Relaxed crystal structures

Na2Ni3(PO4)2(OH)2 (C2/m), relaxed in r2SCAN+U:
{"group": "C2/m", "cell": {"a": 14.239, "b": 5.678, "c": 4.941, "beta": 104.1}, "sites": [["Na", "4i", 0.2326, 0, 0.2862], ["Ni", "2a", 0, 0, 0], ["Ni", "4h", 0, 0.2676, 0.5], ["H", "4i", 0.1427, 0, 0.7533], ["P", "4i", 0.3742, 0, 0.903], ["O", "4i", 0.0722, 0, 0.7115], ["O", "4i", 0.2639, 0, 0.8059], ["O", "4i", 0.4047, 0, 0.2276], ["O", "8j", 0.0882, 0.2748, 0.2175]]}

NiO(OH) (P21/c), relaxed in r2SCAN+U:
{"group": "P2_1/c", "cell": {"a": 5.653, "b": 4.235, "c": 5.672, "beta": 119.35}, "sites": [["Ni", "2a", 0, 0, 0], ["Ni", "2d", 0.5, 0, 0.5], ["O", "4e", 0.8202, 0.2371, 0.1806], ["O", "4e", 0.6799, 0.7459, 0.3214], ["H", "4e", 0.7565, 0.0344, 0.2386]]}

NiPO4 (Cmcm), relaxed in r2SCAN+U:
{"group": "Cmcm", "cell": {"a": 5.175, "b": 7.797, "c": 6.263}, "sites": [["Ni", "4a", 0, 0, 0], ["P", "4c", 0, 0.355, 0.25], ["O", "8f", 0, 0.2469, 0.0447], ["O", "8g", 0.2447, 0.4674, 0.25]]}
